Relaxed structures: P63/mmc BN(0001) on R-3m SrUO4(01-12)

9 cells of BN(0001) on 2 of SrUO4(01-12), with [2-1-10] along [20-2-1]; the film is strained by +4.0% and +1.2% in the plane and +0.4% along its normal. The learned potential PET-MAD placed the film on the substrate, for up to three pairs of terminations. DFT then relaxed up to 6 Å on each side of the interface, with the rest of the substrate held and the rest of the film rigid, and the same atoms of each slab alone.

The slab of R-3m SrUO4(01-12) alone (48 O, 12 Sr and 12 U atoms), relaxed in r2SCAN+rVV10:
72
Lattice="3.9047 6.5825 0 -3.9047 6.5825 0 0 0 32" pbc="T T F"
O -1.801 3.246 7.139
O -1.801 9.828 7.139
O 0.012 5.77 7.24
O 0.012 12.352 7.24
Sr -1.921 7.286 7.921
Sr 1.984 7.286 7.921
U 0.004 4.01 8.062
U 0.004 10.593 8.062
O 0.07 2.137 8.687
O 0.07 8.72 8.687
O -1.976 4.958 8.925
O 1.929 4.958 8.925
O -0.022 4.31 10.308
O -0.022 10.893 10.308
O -1.943 7.073 10.484
O 1.962 7.073 10.484
Sr 0 1.925 11.187
U -1.953 5.233 11.174
U 1.951 5.233 11.174
Sr 0 8.508 11.187
O -1.959 3.386 11.855
O 1.946 3.386 11.855
O 0 6.086 12.068
O 0 12.669 12.068
O -1.952 5.555 13.461
O 1.952 5.555 13.461
O 0 1.671 13.677
O 0 8.254 13.677
U 0 6.399 14.353
Sr -1.952 9.691 14.353
Sr 1.952 9.691 14.353
U 0 12.982 14.353
O 0 4.545 15.029
O 0 11.128 15.029
O -1.952 7.244 15.245
O 1.952 7.244 15.245
O 0 0.13 16.638
O 0 6.713 16.638
O -1.952 9.412 16.854
O 1.952 9.412 16.854
Sr 0 4.266 17.53
U -1.952 7.558 17.53
U 1.952 7.558 17.53
Sr 0 10.849 17.53
O -1.952 5.703 18.206
O 1.952 5.703 18.206
O 0 1.82 18.422
O 0 8.402 18.422
O -1.952 7.866 19.827
O 1.953 7.867 19.827
O -0.008 3.994 20.023
O -0.008 10.576 20.023
U -0.01 2.145 20.708
Sr -1.95 5.452 20.713
Sr 1.954 5.452 20.713
U -0.01 8.728 20.708
O 0.007 0.307 21.432
O 0.007 6.889 21.432
O -1.971 9.607 21.582
O 1.934 9.607 21.581
O -0.029 2.467 22.971
O -0.029 9.05 22.971
O -1.858 5.223 23.208
O 2.047 5.223 23.208
U -1.966 3.346 23.838
U 1.938 3.346 23.839
Sr -3.849 6.649 23.98
Sr 0.055 6.649 23.98
O -1.943 8.161 24.637
O 1.962 8.161 24.637
O 0.258 4.122 24.802
O 0.258 10.705 24.801

The strained slab of P63/mmc BN(0001) alone (54 B and 54 N atoms), relaxed in r2SCAN+rVV10:
108
Lattice="3.9047 6.5825 0 -3.9047 6.5825 0 0 0 30.24" pbc="T T F"
B -0.024 2.043 6.725
N -0.024 3.511 6.723
B -1.326 4.237 6.726
B 1.278 4.237 6.725
N -1.327 5.705 6.723
N 1.277 5.705 6.723
B -2.628 6.431 6.725
B -0.025 6.431 6.725
B 2.579 6.432 6.725
N -2.628 7.899 6.723
N -0.025 7.899 6.723
N 2.579 7.9 6.723
B -1.326 8.625 6.725
B 1.277 8.625 6.725
N -1.326 10.094 6.724
N 1.277 10.094 6.723
B -0.024 10.82 6.725
N -0.025 12.288 6.723
N -0.045 2.022 10.1
B -0.044 3.489 10.1
N -1.346 4.215 10.1
N 1.257 4.216 10.1
B -1.346 5.683 10.1
B 1.258 5.684 10.1
N -2.648 6.409 10.1
N -0.045 6.409 10.1
N 2.559 6.41 10.1
B -2.647 7.877 10.099
B -0.045 7.877 10.099
B 2.559 7.878 10.1
N -1.346 8.604 10.1
N 1.257 8.603 10.1
B -1.346 10.071 10.099
B 1.257 10.071 10.1
N -0.045 10.798 10.1
B -0.044 12.266 10.1
B -0.044 2.034 13.499
N -0.043 3.502 13.5
B -1.345 4.228 13.499
B 1.258 4.228 13.499
N -1.345 5.696 13.5
N 1.258 5.696 13.5
B -2.647 6.422 13.499
B -0.044 6.423 13.499
B 2.559 6.423 13.499
N -2.647 7.891 13.5
N -0.043 7.891 13.5
N 2.56 7.891 13.5
B -1.345 8.617 13.499
B 1.258 8.617 13.499
N -1.345 10.085 13.5
N 1.258 10.085 13.5
B -0.044 10.811 13.499
N -0.043 12.279 13.5
N -0.046 2.031 16.749
B -0.046 3.499 16.749
N -1.348 4.225 16.749
N 1.255 4.225 16.749
B -1.347 5.693 16.749
B 1.256 5.693 16.749
N -2.649 6.419 16.749
N -0.046 6.419 16.749
N 2.557 6.419 16.749
B -2.649 7.887 16.749
B -0.046 7.887 16.749
B 2.557 7.887 16.749
N -1.348 8.613 16.749
N 1.255 8.613 16.749
B -1.347 10.081 16.749
B 1.256 10.081 16.749
N -0.046 10.807 16.749
B -0.046 12.275 16.749
B -0.037 2.038 20.146
N -0.037 3.506 20.146
B -1.339 4.232 20.146
B 1.264 4.232 20.146
N -1.339 5.701 20.146
N 1.264 5.701 20.146
B -2.64 6.427 20.146
B -0.037 6.427 20.146
B 2.566 6.427 20.146
N -2.641 7.895 20.146
N -0.037 7.895 20.146
N 2.566 7.895 20.146
B -1.339 8.621 20.146
B 1.264 8.621 20.146
N -1.339 10.089 20.146
N 1.264 10.089 20.146
B -0.037 10.815 20.146
N -0.037 12.283 20.146
N -0.035 2.022 23.517
B -0.034 3.49 23.515
N -1.336 4.216 23.517
N 1.267 4.216 23.517
B -1.336 5.684 23.515
B 1.267 5.684 23.515
N -2.638 6.41 23.517
N -0.035 6.41 23.517
N 2.568 6.41 23.517
B -2.637 7.878 23.515
B -0.034 7.878 23.515
B 2.569 7.878 23.515
N -1.336 8.605 23.517
N 1.267 8.605 23.517
B -1.336 10.072 23.515
B 1.267 10.072 23.515
N -0.035 10.799 23.517
B -0.034 12.266 23.515
